Relaxed structures: amorphous Ge30Ga20Sb12Te38

A learned potential made each cell by melting and quenching, and DFT then relaxed it at 0 K.

A cell of the glass, with its volume free (20 Ga, 30 Ge, 12 Sb and 38 Te atoms), relaxed in r2SCAN+rVV10:
100
Lattice="14.4305 0 0 0 14.4305 0 0 0 14.4305" pbc="T T T"
Ga 11.153 9.801 0.308
Te 13.937 12.425 0.335
Ge 13.958 0.576 0.496
Ga 3.933 12.882 0.549
Ge 2.252 9.122 0.639
Te 4.653 10.341 0.633
Te 6.273 14.238 0.73
Te 3.404 6.802 0.979
Ge 12.923 8.219 1.092
Ge 2.83 1.633 1.714
Sb 14.284 4.632 1.661
Te 7.012 3.449 2.082
Ge 10.972 4.121 2.44
Ge 0.432 9.191 2.465
Ge 9.977 10.13 2.509
Te 2.406 13.606 2.512
Ge 5.188 1.497 2.574
Ge 12.246 6.33 2.605
Te 6.554 7.674 2.761
Te 11.04 13.804 2.788
Te 7.665 11.544 2.948
Ge 13.671 0.891 3.052
Sb 1.161 2.784 3.404
Sb 9.346 7.735 3.538
Ge 9.127 2.946 3.727
Ga 6.211 5.314 4.023
Ga 11.372 11.417 4.002
Te 3.718 4.55 4.214
Te 12.342 2.874 4.327
Te 1.043 7.216 4.255
Te 3.695 10.738 4.322
Te 14.012 11.011 4.373
Ga 6.236 9.808 4.457
Ge 9.51 0.533 4.576
Ge 5.526 0.297 4.785
Sb 12.616 7.531 4.988
Ga 7.621 13.395 4.986
Ga 13.926 13.695 4.954
Sb 8.227 4.666 5.648
Ga 2.666 8.744 5.79
Ga 3.952 13.086 5.752
Ge 9.446 8.664 6.063
Te 4.721 7.155 6.525
Te 10.759 11.367 6.526
Ge 3.459 3.533 6.645
Ge 7.263 9.747 6.698
Te 1.541 13.833 6.694
Ge 5.223 1.744 6.77
Sb 11.961 5.352 6.852
Ge 12.352 13.44 6.949
Te 10.606 1.005 6.992
Te 0.757 3.587 6.995
Ge 9.546 6.48 7.157
Sb 7.79 12.264 7.417
Sb 7.423 2.952 7.709
Te 1.437 9.797 7.777
Te 4.863 12.367 8.168
Ga 4.09 5.142 8.31
Ga 1.139 1.382 8.479
Ge 5.716 8.739 8.454
Te 13.166 7.228 8.57
Ga 4.996 0.5 8.89
Ga 0.505 5.394 9.058
Ge 3.28 8.88 9.299
Ge 6.169 4.67 9.375
Ga 12.543 12.95 9.436
Ge 9.058 6.82 9.566
Sb 11.588 3.646 9.741
Te 10.294 9.188 9.694
Te 3.166 2.091 9.916
Ge 6.701 7.006 9.924
Sb 10.026 13.718 10.05
Te 2.684 6.364 10.195
Te 14.111 0.41 10.46
Te 13.255 10.79 10.797
Te 6.778 0.751 10.944
Ga 11.559 1.285 10.973
Te 6.613 10.951 11.014
Te 13.993 4.078 11.098
Ge 10.26 5.415 11.195
Ga 6.59 3.465 11.45
Te 2.758 10.369 11.399
Ge 11.503 7.583 11.759
Ga 8.957 10.154 11.813
Te 5.778 7.071 12.381
Ge 2.205 3.642 12.466
Ga 5.039 9.56 12.498
Te 9.824 12.582 12.689
Te 2.894 13.943 12.755
Te 8.66 4.235 12.899
Ga 5.129 0.923 13.009
Ge 0.72 9.79 13.106
Ga 12.137 11.401 13.129
Sb 14.058 7.27 13.22
Te 4.753 3.499 13.486
Te 9.42 8.178 13.553
Te 11.618 1.275 13.745
Ge 1.682 1.604 13.95
Ge 1.482 5.493 14.175
Sb 11.936 4.03 14.364

A cell of the glass, with its volume free (20 Ga, 30 Ge, 12 Sb and 38 Te atoms), relaxed in r2SCAN+rVV10:
100
Lattice="14.4182 0 0 0 14.4182 0 0 0 14.4182" pbc="T T T"
Te 13.089 11.164 0.133
Ge 3.461 4.378 0.162
Ge 10.144 3.015 0.329
Ge 4.824 8.84 0.27
Sb 9.68 9.445 0.318
Ge 0.069 3.42 0.795
Ge 1.469 5.368 1.196
Ge 7.512 5.909 1.203
Te 8.872 12.301 1.326
Ge 12.737 13.757 1.329
Te 1.1 13.97 1.595
Ga 12.176 3.381 1.656
Te 8.332 1.953 1.94
Ge 13.217 7.777 1.925
Te 3.852 2.537 2.126
Ge 8.551 7.953 2.236
Sb 11.694 9.941 2.285
Te 4.819 12.495 2.345
Ge 1.2 2.026 2.509
Ga 4.819 9.665 2.592
Sb 2.148 10.101 2.648
Ge 7.262 4.153 2.974
Te 12.286 5.644 3.188
Ga 7.223 12.055 3.363
Ga 1.953 6.075 3.484
Te 11.974 1.622 3.597
Te 4.519 6.769 3.668
Ga 9.985 6.819 3.942
Sb 0.511 8.21 3.877
Ga 4.981 4.099 4.005
Te 7.15 9.43 3.992
Sb 0.921 12.376 4.143
Ga 14.336 2 4.67
Ga 3.537 12.643 4.72
Te 10.525 12.424 4.823
Te 8.54 5.012 5.063
Te 8.005 13.753 5.207
Te 4.739 0.28 5.722
Ge 1.868 5.198 5.782
Te 10.998 8.321 5.962
Te 4.555 10.47 6.079
Ga 4.48 7.736 6.223
Te 0.084 14.297 6.225
Te 3.931 3.712 6.37
Ge 14.398 3.754 6.42
Ge 14.071 8.067 6.491
Te 14.153 10.723 6.737
Te 11.761 4.136 6.875
Ge 10.863 11.025 7.121
Te 2.213 7.199 7.433
Te 6.595 7.005 7.546
Te 7.35 2.594 7.913
Ga 11.461 6.558 7.935
Te 8.213 10.625 7.9
Ge 7.292 13.135 7.866
Te 11.309 0.239 7.99
Ge 1.676 0.447 8.307
Ga 4.189 0.458 8.415
Ge 3.537 10.821 8.49
Ga 8.841 0.508 8.798
Te 0.57 2.852 8.854
Ga 1.114 11.049 8.944
Ga 12.296 2.401 8.973
Te 9.405 6.776 9.596
Sb 5.151 12.644 9.611
Te 13.401 6.889 9.655
Ga 5.511 2.056 9.779
Ge 9.189 4.026 9.781
Ga 5.994 7.715 9.983
Te 0.471 13.344 10.087
Ge 4.114 9.176 10.225
Te 3.994 4.24 10.372
Ga 8.884 10.885 10.418
Te 11.516 10.381 10.654
Ga 11.359 7.695 11.115
Sb 0.363 9.607 11.097
Te 11.639 3.629 11.242
Ge 8.895 0.608 11.257
Te 2.349 7.599 11.369
Ge 5.916 5.722 11.457
Ge 4.142 11.191 11.652
Te 7.635 8.975 11.849
Ge 6.846 1.784 11.903
Ge 7.741 4.123 11.859
Ge 8.903 12.732 12.04
Te 3.432 0.405 12.569
Ga 3.049 2.99 12.567
Te 0.432 3.166 12.625
Ge 10.607 1.658 12.686
Sb 1.724 11.622 12.708
Ga 11.236 12.139 12.754
Te 12.691 0.018 12.98
Ge 5.916 10.507 13.189
Te 10.954 6.787 13.634
Ge 7.142 12.606 13.737
Ge 8.969 4.965 13.828
Sb 5.821 0.601 14.087
Sb 5.351 6.261 14.089
Sb 0.155 7.133 14.112
Sb 2.191 9.201 14.312

A cell of the glass, with its volume free (20 Ga, 30 Ge, 12 Sb and 38 Te atoms), relaxed in r2SCAN+rVV10:
100
Lattice="14.4922 0 0 0 14.4922 0 0 0 14.4922" pbc="T T T"
Te 13.202 1.129 0.205
Sb 4.18 5.724 0.281
Te 3.162 2.96 0.402
Ge 7.171 11.959 0.543
Te 9.495 0.516 1.333
Ge 6.137 9.873 1.268
Ga 13.365 3.3 1.569
Te 7.36 3.818 1.587
Ga 11.188 9.865 1.73
Te 13.055 11.782 1.672
Ge 8.355 6.317 1.787
Te 3.615 10.615 1.788
Te 1.894 6.949 1.899
Ga 11.969 14.219 1.985
Te 12.627 7.614 2.267
Ge 7.795 13.334 2.455
Te 5.533 0.161 2.672
Ge 5.254 5.069 2.787
Ga 9.109 2.554 3.103
Ge 10.406 6.456 3.174
Te 11.306 3.977 3.295
Te 0.574 3.09 3.5
Ga 2.972 8.719 3.529
Ge 6.973 9.258 3.506
Ga 4.414 12.437 3.613
Ge 6.839 6.776 3.733
Sb 9.538 10.016 3.788
Ga 1.137 5.549 4.066
Ga 13.729 12.474 4.302
Te 1.874 13.503 4.289
Te 12.354 0.41 4.473
Sb 4.174 3.407 4.564
Ge 8.469 12.361 4.622
Ge 13.875 7.256 4.667
Te 0.786 9.616 4.768
Ge 6.19 11.213 4.898
Te 8.193 1.589 5.42
Ge 9.882 7.74 5.365
Sb 4.459 7.758 5.534
Ge 2.973 5.573 5.666
Ga 10.617 13.199 5.747
Sb 8.042 5.631 5.855
Ge 6.388 3.553 6.049
Sb 12.221 11.082 6.035
Te 12.154 7.392 6.585
Te 12.21 3.426 6.664
Ge 2.032 12.831 6.855
Ga 1.779 10.36 7.217
Te 4.587 13.685 7.248
Ga 9.948 2.418 7.295
Ga 5.566 11.05 7.263
Ge 6.528 7.226 7.437
Te 1.794 2.577 7.5
Ga 2.683 5.002 7.998
Sb 3.908 9.09 8.047
Te 8.156 11.064 8.125
Te 0.339 14.199 8.215
Te 10.588 14.472 8.186
Ge 5.99 3.188 8.444
Ga 13.99 3.477 8.539
Sb 12.859 12.155 8.639
Te 0.315 6.001 8.742
Sb 5.071 5.602 9.121
Te 14.419 9.838 9.072
Te 8.636 3.663 9.21
Ga 5.111 0.977 9.263
Ga 8.784 13.225 9.665
Sb 8.458 8.859 9.864
Ge 10.937 10.164 10.188
Sb 3.384 11.735 10.239
Ge 6.709 14.118 10.519
Te 12.885 2.447 10.805
Te 11.382 6.45 10.771
Te 3.058 1.595 10.868
Ge 10.054 1.938 10.995
Ge 1.191 7.605 10.96
Ge 5.683 12.076 11.435
Ga 0.39 10.729 11.651
Te 10.291 12.333 11.723
Ge 7.023 10.029 11.815
Ge 2.326 13.652 11.862
Te 2.574 5.607 12.013
Ge 8.67 5.635 11.953
Te 14.214 13.193 12.003
Ge 11.496 8.701 12.123
Ga 12.229 4.509 12.331
Te 2.822 9.961 12.312
Te 6.02 4.699 12.566
Ga 4.784 2.405 12.825
Te 6.919 0.797 12.908
Ge 1.182 3.455 12.929
Te 13.946 8.7 13.026
Te 9.933 3.576 13.241
Ge 8.686 10.952 13.351
Sb 5.981 8.268 13.612
Ga 5.483 13.083 13.678
Ge 8.44 7.221 13.992
Ge 10.095 9.085 14.126
Te 13.935 5.153 14.26
Te 3.068 13.752 14.346

A cell of the glass, with its volume free (20 Ga, 30 Ge, 12 Sb and 38 Te atoms), relaxed in r2SCAN+rVV10:
100
Lattice="14.4209 0 0 0 14.4209 0 0 0 14.4209" pbc="T T T"
Sb 13.422 1.509 0.193
Ge 0.455 3.898 0.249
Sb 12.86 7.626 0.342
Ga 5.735 9.117 0.344
Ge 1.352 10.792 0.277
Ga 8.257 12.156 0.354
Te 10.94 2.693 0.834
Te 6.071 6.511 0.93
Ge 12.358 13.38 1.036
Ge 0.966 7.228 1.209
Te 7.388 2.845 1.309
Ge 2.602 0.363 1.433
Ga 9.321 8.617 1.501
Te 9.705 13.87 1.74
Te 7.22 10.349 2.127
Te 4.742 13.226 2.097
Ge 0.775 5.045 2.385
Te 11.386 10.401 2.353
Te 1.273 11.428 2.811
Ge 3.549 2.16 3.05
Ge 11.317 4.775 3.068
Ga 4.686 6.115 3.145
Ga 1.317 8.767 3.054
Ge 2.915 4.493 3.341
Ge 5.943 2.641 3.453
Ge 13.234 12.894 3.467
Te 13.935 1.133 3.599
Ge 9.468 11.909 3.609
Te 9.597 7.006 3.742
Te 3.749 8.472 4.086
Ge 13.569 5.153 4.278
Ga 11.491 8.71 4.339
Te 6.446 4.899 4.718
Sb 13.936 7.78 4.694
Te 7.04 0.722 4.927
Sb 4.773 13.405 4.945
Te 10.188 3.235 4.956
Ga 11.99 1.388 5.291
Te 2.892 1.038 5.405
Te 10.601 13.494 5.469
Ge 2.745 4.82 5.795
Te 6.858 8.486 5.88
Te 0.19 12.434 6.232
Ge 3.004 7.24 6.403
Te 0.307 4.164 6.517
Te 11.187 9.466 6.823
Ga 12.148 11.935 6.926
Ge 8.242 6.268 7.214
Sb 0.545 7.858 7.361
Ge 8.516 10.133 7.374
Ga 1.31 10.402 7.435
Ga 6.252 1.308 7.498
Sb 4.343 3.273 7.464
Te 3.88 10.804 7.572
Ge 4.861 8.347 7.707
Te 12.804 1.241 7.965
Te 8.854 1.648 7.986
Te 11.125 5.355 8.101
Ge 4.915 13.88 8.632
Te 6.305 5.004 8.889
Ga 10.939 2.939 9.073
Sb 11.496 13.31 9.126
Sb 2.184 2.058 9.235
Te 8.436 8.137 9.249
Te 7.07 12.381 9.345
Te 2.876 6.253 9.636
Ga 9.032 14.207 9.835
Ge 5.404 7.29 10.006
Te 0.474 11.606 9.962
Ga 10.62 6.785 10.228
Te 11.826 9.151 10.46
Te 14.017 5.355 10.925
Sb 3.831 0.494 10.994
Ga 1.978 4.02 11.037
Ge 14.278 9.376 11.31
Ga 13.022 13.289 11.316
Ge 11.207 2.365 11.413
Ga 1.279 7.379 11.395
Te 3.847 10.358 11.442
Ga 2.477 12.65 11.366
Te 7.28 2.492 11.645
Sb 13.703 1.425 11.683
Ga 6.338 11.37 11.717
Sb 9.329 0.673 12.303
Te 9.277 5.836 12.344
Te 7.185 8.96 12.535
Te 9.834 11.386 12.803
Ga 11.124 4.137 13.065
Sb 4.379 5.689 13.157
Ge 12.3 12.038 13.348
Ge 2.613 3.684 13.443
Ge 13.217 5.304 13.425
Ge 9.843 8.497 13.379
Ge 2.392 7.394 13.597
Ge 13.7 9.941 13.619
Te 1.293 13.136 13.645
Te 6.157 13.207 13.568
Ge 3.628 1.472 13.758
Ga 6.032 1.819 13.789
Ge 3.427 9.596 13.975

A cell of the glass, with its volume free (20 Ga, 30 Ge, 12 Sb and 38 Te atoms), relaxed in r2SCAN+rVV10:
100
Lattice="14.3342 0 0 0 14.3342 0 0 0 14.3342" pbc="T T T"
Ge 8.807 1.472 0.254
Te 4.943 2.115 0.615
Ge 14.08 13.261 0.56
Ge 11.178 2.073 0.848
Ge 0.157 3.034 1.015
Ge 11.045 4.561 1.298
Ge 10.353 8.349 1.265
Te 0.289 9.612 1.53
Ge 13.411 5.287 1.558
Ge 12.766 11.491 1.693
Ge 7.236 2.447 1.92
Te 7.944 9.23 1.938
Te 1.73 13.776 2.149
Ga 5.418 12.671 2.306
Te 4.432 10.265 2.372
Ga 7.208 4.884 2.514
Ga 1.985 11.22 2.716
Te 8.081 12.755 2.877
Ga 4.007 2.149 3.132
Te 1.779 3.56 3.116
Te 11.988 1.173 3.221
Ge 11.233 7.834 3.524
Te 9.682 4.254 3.594
Ge 13.454 6.701 3.679
Ge 11.674 12.593 3.699
Sb 6.893 7.319 3.753
Ga 7.129 0.826 3.853
Te 3.267 7.024 3.914
Te 4.639 14.225 4.329
Ga 14.042 2.43 4.368
Te 5.511 3.789 4.574
Ga 9.341 6.737 4.574
Ga 0.956 8.129 4.656
Te 11.443 10.046 4.925
Ga 4.881 9.121 5.08
Ga 13.665 12.535 5.247
Te 1.465 10.742 5.255
Te 12.917 4.657 5.493
Te 0.837 0.496 5.751
Ge 9.593 13.21 5.94
Te 8.362 1.307 6.209
Te 7.456 11.532 6.274
Ga 3.382 6.127 6.402
Ga 9.41 9.645 6.62
Te 3.35 3.413 6.692
Te 9.548 7.138 7.093
Te 1.264 7.493 7.271
Ge 13.014 12.067 7.558
Ga 14.263 5.256 7.706
Te 5.659 6.453 7.678
Te 12.005 1.8 7.932
Ge 10.73 12.791 8.149
Ga 0.191 0.963 8.286
Sb 12.793 9.471 8.3
Te 4.772 14.004 8.289
Ge 6.692 1.646 8.378
Ga 5.451 3.903 8.417
Te 8.809 4.173 8.61
Ge 2.203 11.235 8.841
Ge 6.436 11.977 8.759
Te 1.403 3.327 8.907
Te 10.166 10.363 9.074
Ge 0.291 12.937 9.131
Sb 4.935 9.838 9.437
Ga 11.262 3.812 9.49
Te 12.717 5.929 9.659
Ga 10.753 0.247 9.783
Ge 8.43 1.04 10.114
Ge 8.302 6.007 10.44
Ge 6.47 7.757 10.408
Ga 3.395 12.786 10.428
Te 2.131 7.071 10.636
Te 7.913 12.826 10.784
Ge 1.58 9.745 10.857
Te 4.891 3.928 11.107
Sb 13.276 9.606 11.152
Ge 13.562 12.247 11.215
Sb 14.151 1.932 11.741
Ga 4.568 6.636 11.697
Sb 10.323 7.249 11.709
Sb 4.968 11.266 12.026
Te 11.043 3.402 12.068
Ge 7.322 4.456 12.066
Te 8.219 9.148 12.145
Te 2.286 0.251 12.204
Sb 11.461 13.573 12.154
Ge 8.608 2.355 12.257
Ge 0.951 12.421 12.959
Ga 1.396 6.338 13.092
Te 1.638 3.667 13.168
Sb 2.563 10.289 13.304
Ge 12.888 0.838 13.836
Te 13.289 6.84 13.793
Ge 6.365 8.536 14.066
Ge 9.857 6.299 14.21
Sb 5.261 13.684 14.181
Sb 7.205 5.914 14.315
Te 3.762 6.565 14.267
Te 10.997 10.525 14.279
Sb 8.138 13.243 14.316

A cell of the glass, with its volume free (20 Ga, 30 Ge, 12 Sb and 38 Te atoms), relaxed in r2SCAN+rVV10:
100
Lattice="14.397 0 0 0 14.397 0 0 0 14.397" pbc="T T T"
Ga 11.392 8.557 0.055
Ga 8.402 11.49 0.219
Ge 4.817 6.113 0.335
Ge 5.344 8.521 0.383
Ga 7.433 0.303 0.451
Te 12.633 3.119 0.608
Te 2.203 6.48 0.675
Ge 3.621 13.593 0.951
Ge 2.689 11.283 1.31
Sb 14.313 13.341 1.251
Ge 11.688 13.385 1.253
Sb 0.141 10.518 1.466
Te 9.038 2.119 1.591
Te 6.254 12.692 1.672
Te 8.569 5.803 2.036
Ge 9.992 11.778 2.128
Ga 11.563 1.183 2.31
Ge 5.985 5.149 2.306
Ga 5.621 2.773 2.353
Te 11.134 9.386 2.548
Te 0.952 2.89 2.668
Ga 1.36 5.517 3.024
Te 5.366 8.779 3.023
Ge 8.525 8.454 3.326
Ge 3.443 2.315 3.419
Ge 3.294 14.277 3.351
Ga 3.613 10.624 3.475
Te 13.323 6.618 3.702
Te 6.792 1.506 4.356
Ge 12.338 2.165 4.427
Ge 9.384 4.964 4.424
Ge 9.465 12.957 4.395
Ga 11.869 4.538 4.631
Te 0.979 13.795 4.622
Sb 5.591 5.948 4.837
Ge 2.869 5.442 5.013
Te 4.737 12.483 5.071
Te 1.591 10.039 5.159
Te 12.018 12.26 5.24
Ge 0.262 1.88 5.407
Ge 7.342 3.879 5.383
Te 8.569 10.626 5.577
Te 9.158 7.257 5.67
Sb 2.916 2.965 5.938
Te 10.361 1.664 6.101
Ga 13.555 7.238 6.37
Ge 2.3 12.306 6.592
Ga 6.162 10.963 6.765
Ga 11.808 14.138 7.088
Te 11.867 5.175 7.25
Te 1.629 6.528 7.174
Ga 2.821 8.944 7.219
Ga 10.717 10.751 7.245
Te 5.437 8.461 7.263
Ge 8.258 13.811 7.35
Ge 7.186 3.489 7.793
Ge 12.655 9.193 7.828
Te 13.967 0.998 8.001
Ge 4.76 3.135 7.957
Te 14.235 11.165 8.748
Ge 8.083 1.468 8.804
Ga 12.53 3.088 8.782
Sb 4.068 5.534 8.87
Te 6.354 12.37 8.947
Te 10.333 12.817 8.892
Te 8.824 9.012 9.254
Ge 2.231 10.083 9.301
Sb 8.088 5.21 9.67
Ga 4.152 1.993 10.046
Te 10.4 1.996 10.046
Te 12.445 7.688 10.072
Ga 3.785 11.98 10.056
Te 2.457 14.298 10.095
Sb 6.122 9.098 10.202
Ge 5.915 6.454 10.522
Te 2.085 7.801 10.697
Sb 6.502 1.139 10.959
Te 13.38 4.229 11.056
Sb 2.868 4.085 11.221
Ga 10.391 8.814 11.29
Ge 10.348 4.2 11.681
Te 12.961 14.369 11.756
Ga 14.26 8.467 11.945
Sb 7.344 3.603 12.07
Ge 5.092 5.075 12.435
Te 4.95 11.82 12.432
Ga 13.891 2.288 12.76
Te 8.648 13.48 12.773
Te 11.322 10.731 12.921
Ge 2.619 14.102 12.862
Ga 14.151 10.572 13.128
Ge 0.404 12.942 13.055
Te 9.273 7.343 13.237
Sb 7.287 9.47 13.184
Ge 10.977 0.087 13.55
Te 1.92 2.2 13.61
Sb 3.297 9.807 13.64
Ge 10.419 2.53 13.718
Te 13.282 6.885 13.888
Te 5.4 1.813 14.33
